Relaxed surfaces of Sr3GeO5 (Pa-3)

Miller indices refer to the conventional cell with roughly a = 10.2 Å. A slab's termination, or an adsorbate's site, needn't be the most stable one. Unless it was free, the lattice is the bulk crystal's, which may come from another functional.

A (111) slab (16 Ge, 80 O and 48 Sr atoms), relaxed in r2SCAN+rVV10 with the first 56 atoms held:
144
Lattice="14.5681 0 0 7.284 12.6163 0 0 0 27.2948" pbc="T T F"
O 15.773 3.51 11.669
O 9.721 9.818 11.669
O 18.21 11.905 11.669
Ge 7.284 4.205 11.911
Sr 5.497 0.99 12.042
Sr 10.962 4.266 12.042
Sr 5.393 7.36 12.042
Sr 12.685 0.935 12.12
Sr 1.751 1.163 12.12
Sr 7.416 10.518 12.12
Sr 9.203 0.955 12.178
Sr 3.51 4.169 12.178
Ge 14.364 4.323 12.244
Sr 9.139 7.492 12.178
Ge 18.21 10.278 12.244
Ge 11.13 10.631 12.244
Sr 12.845 7.375 12.257
Sr 16.327 7.436 12.257
Sr 14.532 10.422 12.257
O 13.224 3.247 13.068
O 19.712 9.829 13.068
O 10.768 12.157 13.068
O 14.726 5.609 13.407
O 12.062 9.675 13.407
O 16.916 9.949 13.407
O 0 0 13.647
O 7.284 0 13.647
O 7.284 4.205 13.636
O 3.642 6.308 13.647
O 10.926 6.308 13.647
O 14.568 8.411 13.659
O 4.936 2.667 13.887
O 9.79 2.941 13.887
O 7.126 7.008 13.887
O 11.084 0.459 14.227
O 2.14 2.787 14.227
O 8.628 9.369 14.227
Sr 7.32 2.195 15.038
Sr 5.525 5.18 15.038
Sr 9.007 5.242 15.038
Ge 10.722 1.985 15.051
Ge 3.642 2.338 15.051
Sr 12.713 5.124 15.116
Ge 7.488 8.293 15.051
Sr 18.342 8.447 15.116
Sr 12.65 11.661 15.116
Sr 14.436 2.098 15.175
Sr 20.101 11.453 15.175
Sr 9.167 11.681 15.175
Sr 16.459 5.256 15.253
Sr 10.89 8.351 15.253
Sr 16.355 11.626 15.253
Ge 14.568 8.411 15.384
O 3.642 0.712 15.626
O 12.131 2.798 15.626
O 6.079 9.106 15.626
O 12.474 7.101 8.234
O 14.675 4.125 8.333
O 7.336 4.167 8.298
O 9.481 7.246 8.344
O 16.879 7.374 8.322
O 7.465 10.81 8.317
O 14.428 10.847 8.271
O 8.907 0.684 8.422
O 13.237 0.886 8.466
O 3.685 4.649 8.467
Sr 12.701 3.326 8.914
Sr 14.677 6.276 8.969
Ge 10.981 6.603 9.023
Ge 14.805 12.402 9.033
Sr 7.357 6.221 9.13
Ge 18.034 6.276 9.089
Ge 21.666 12.344 9.102
O 6.042 0.741 9.196
Sr 9.074 3.107 9.172
Sr 1.902 3.195 9.206
Sr 5.536 3.236 9.197
Sr 12.839 9.273 9.181
Sr 16.258 9.479 9.194
Sr 3.798 0.089 9.327
O 10.865 4.878 9.296
O 5.018 7.11 9.294
Sr 9.129 9.317 9.313
Sr 5.566 9.407 9.292
Sr 11.046 0.122 9.374
O 1.332 0.446 9.706
O 11.079 7.637 10.516
O 20.705 11.741 10.495
O 17.223 5.929 10.647
O 14.576 8.482 10.618
O 15.465 11.855 10.606
O 3.692 1.957 10.728
O 11.029 2.091 10.686
O 7.291 8.497 10.661
O 18.07 9.164 10.876
O 12.144 11.063 10.851
O 13.366 5.127 11.026
O 7.431 2.557 11.264
O 5.787 4.907 11.277
O 8.633 5.174 11.287
O 13.226 7.517 16.124
O 16.018 7.703 16.125
O 14.45 10.022 16.103
O 9.558 1.497 16.292
O 3.789 3.605 16.285
O 8.402 7.636 16.424
O 14.63 4.236 16.61
O 6.361 0.588 16.698
O 7.295 4.283 16.667
O 10.834 5.346 16.667
O 10.88 10.453 16.666
O 18.213 10.47 16.663
O 7.544 10.966 16.651
O 4.77 6.85 16.763
O 13.113 0.479 17.207
O 1.283 0.788 17.613
Sr 14.612 6.218 17.912
Sr 5.466 9.464 17.941
Sr 12.681 9.47 17.938
Ge 7.251 12.256 17.855
Sr 12.642 3.241 18.048
Sr 9.061 9.501 17.998
Sr 16.461 9.504 17.951
O 15.883 11.793 18.027
Sr 3.822 0.137 18.075
Sr 2.074 3.185 18.146
O 16.95 5.663 18.136
Sr 7.264 6.162 18.079
O 10.867 7.924 18.121
Ge 7.097 0.089 18.248
Sr 10.807 0.185 18.164
Ge 10.891 6.152 18.256
Ge 3.929 6.501 18.313
Sr 9.074 3.187 18.386
Sr 5.569 3.213 18.457
O 12.493 5.654 18.834
O 18.206 8.16 18.892
O 13.168 11.566 18.869
O 9.402 5.626 19.023
O 7.364 1.613 19.054
O 3.748 2.112 19.1
O 10.982 2.21 19.065
O 5.167 5.578 19.141
O 7.054 11.123 19.18

A (221) slab (24 Ge, 120 O and 72 Sr atoms), relaxed in r2SCAN+rVV10 with the first 92 atoms held:
216
Lattice="14.5681 0 0 7.284 21.8521 0 0 0 26.8239" pbc="T T F"
O 8.628 14.029 11.42
Sr 5.497 5.372 11.597
Sr 16.319 5.56 11.626
O 11.134 21.13 11.608
O 0 0 11.695
O 7.284 0 11.695
O 10.926 3.633 11.702
Sr 12.685 5.34 11.688
Sr 9.203 5.376 11.738
O 14.726 10.188 11.655
O 3.642 10.926 11.695
O 10.926 10.926 11.695
O 7.126 11.664 11.736
Sr 9.167 16.512 11.702
Sr 12.65 16.476 11.652
O 10.926 18.219 11.689
O 10.718 0.722 11.783
Sr 5.533 16.292 11.764
Sr 16.355 16.48 11.793
O 13.224 7.823 11.971
O 16.866 19.237 12.143
O 2.437 1.625 12.27
O 7.284 8.9 12.256
Sr 14.7 2.422 12.513
Ge 7.488 13.218 12.505
Sr 18.342 13.384 12.526
Ge 3.846 2.564 12.602
Ge 10.926 2.224 12.698
Sr 7.248 2.366 12.671
Sr 10.89 13.328 12.684
O 9.79 7.752 12.842
Ge 14.568 13.422 12.794
O 6.079 14.157 12.837
O 4.936 7.488 12.917
O 13.432 18.744 12.866
O 3.484 4.256 12.979
O 14.36 15.166 13.026
O 8.578 18.902 13.089
O 16.708 7.696 13.211
O 20.35 18.556 13.187
Sr 5.525 10.219 13.34
Sr 9.007 10.278 13.323
Sr 19.961 21.214 13.297
O 7.284 4.856 13.412
O 14.568 4.856 13.412
Sr 12.713 10.187 13.431
O 10.926 15.782 13.412
O 18.21 15.782 13.412
Sr 9.139 21.377 13.393
Sr 16.459 10.351 13.527
Sr 12.845 21.286 13.501
Sr 16.327 21.345 13.484
O 12.428 2.016 13.613
O 16.07 13.009 13.636
O 13.274 12.662 13.734
O 11.084 5.456 13.845
O 7.492 16.399 13.798
O 9.632 2.224 13.907
O 4.778 1.961 13.981
O 8.42 12.82 13.958
O 15.773 17.407 13.986
Ge 7.284 18.142 14.03
Ge 3.642 7.488 14.126
Sr 10.962 18.236 14.14
Ge 10.722 7.148 14.222
Sr 7.32 7.346 14.153
Sr 14.436 7.291 14.311
Sr 18.078 18.18 14.298
Ge 14.364 18.346 14.318
O 7.284 0.812 14.567
O 12.131 8.087 14.554
O 4.986 12.328 14.681
O 1.344 1.889 14.853
O 3.85 8.99 15.041
Sr 5.497 15.084 15.031
Sr 5.365 4.336 15.085
Sr 1.883 4.372 15.136
O 3.642 6.079 15.122
O 7.284 9.712 15.129
O 14.568 9.712 15.129
O 10.926 13.345 15.135
Sr 12.685 15.052 15.122
Sr 16.319 15.272 15.06
O 14.726 19.9 15.088
O 10.926 20.638 15.129
O 18.21 20.638 15.129
Sr 12.817 4.152 15.198
Sr 9.071 4.34 15.227
O 10.718 10.434 15.216
Sr 9.203 15.088 15.172
O 7.126 21.376 15.169
O 13.224 17.535 15.404
O 13.147 3.16 8.011
O 12.451 15.035 8.005
O 17.367 15.28 8.04
O 8.757 4.299 8.13
O 9.526 13.947 8.368
Sr 16.751 17.46 8.417
Sr 9.118 6.697 8.504
O 14.713 12.179 8.487
Sr 12.425 17.389 8.461
Sr 5.45 6.729 8.596
O 7.165 1.684 8.658
O 5.933 4.342 8.786
O 18.207 12.483 8.781
Sr 14.779 14.358 8.786
Ge 7.453 3.421 8.96
Ge 11.051 14.583 8.991
O 1.351 2.493 9.129
Sr 7.509 15.096 9.096
Sr 3.537 3.777 9.221
Sr 11.093 3.85 9.162
Ge 18.178 14.2 9.172
Ge 14.338 3.355 9.266
O 16.783 20.071 9.495
O 13.083 9.126 9.6
O 12.388 19.678 9.61
O 8.718 9.062 9.652
O 5.288 14.462 9.724
O 14.599 17.188 9.674
O 5.74 8.932 9.755
O 10.848 16.158 9.819
O 9.42 19.924 9.827
O 10.748 6.087 9.933
Sr 13.041 11.534 9.935
Sr 5.534 0.443 10.039
Sr 8.938 0.643 10.033
O 14.734 4.873 10.012
O 3.79 6.001 10.002
Sr 5.341 11.432 9.986
Sr 12.731 0.509 10.142
Sr 16.254 11.707 10.107
Sr 9.402 11.945 10.057
O 7.317 6.722 10.225
O 11.44 13.381 10.212
Sr 1.897 0.443 10.261
O 7.301 17.01 10.327
O 18.122 17.63 10.301
O 15.764 7.851 10.398
O 13.302 2.686 10.597
O 8.14 3.28 10.598
Ge 7.3 8.514 10.572
O 17.104 14.328 10.592
Ge 17.897 19.333 10.707
Ge 10.931 19.622 10.678
Sr 11.073 8.517 10.812
Ge 14.281 8.663 10.801
Sr 14.613 19.37 10.849
O 19.435 20.158 10.781
Sr 7.246 19.255 10.931
Sr 3.383 8.407 11.041
O 4.804 2.579 11.069
O 14.471 13.172 11.08
O 9.576 7.01 15.552
O 7.424 18.59 15.727
Sr 11.065 1.296 15.924
O 6.882 5.904 16.047
O 17.004 11.377 16.011
Sr 14.618 12.227 15.98
O 9.887 17.209 16.04
Ge 14.871 1.013 16.058
Sr 3.505 1.224 16.112
Ge 10.886 11.903 16.137
Sr 7.265 12.115 16.066
Ge 18.497 12.261 16.111
O 19.606 17.396 16.065
O 15.815 6.731 16.182
Ge 7.295 1.151 16.288
O 14.585 14.542 16.401
O 13.308 1.567 16.538
O 18.238 13.985 16.452
Sr 20.13 19.993 16.529
O 7.283 2.912 16.586
O 10.729 3.544 16.722
O 14.677 4.258 16.679
Sr 9.247 19.877 16.706
O 3.825 3.485 16.764
O 13.078 6.501 16.764
Sr 16.503 9.015 16.808
Sr 12.608 9.068 16.786
O 6.975 14.498 16.801
O 16.92 17.105 16.843
Sr 9.037 9.099 17.008
O 5.818 0.595 17.092
O 8.821 0.661 17.067
O 12.345 11.895 17.123
Sr 12.837 19.86 17.083
O 1.478 0.345 17.197
Sr 5.417 9.132 17.151
O 9.49 12.133 17.22
Sr 16.382 19.881 17.198
Ge 14.67 5.895 17.318
O 5.088 11.706 17.364
Sr 7.219 16.718 17.544
Ge 18.531 17.38 17.512
O 11.994 15.833 17.572
Ge 10.634 16.973 17.642
Sr 14.449 16.664 17.671
Ge 7.099 6.108 17.793
Sr 10.851 6.179 17.782
Sr 3.235 6.023 17.994
O 7.265 7.831 18.041
O 3.609 8.243 18.075
O 10.892 8.409 18.076
O 10.891 18.635 18.106
O 14.56 18.924 18.145
O 18.568 19.058 18.057
O 8.578 5.203 18.227
Sr 9.152 2.972 18.275
Sr 5.433 3.061 18.29
Sr 10.814 13.874 18.4
Sr 5.107 13.986 18.363
O 9.425 15.936 18.44
O 5.711 5.325 18.556
O 19.444 16.302 18.559
O 15.395 6.201 18.836
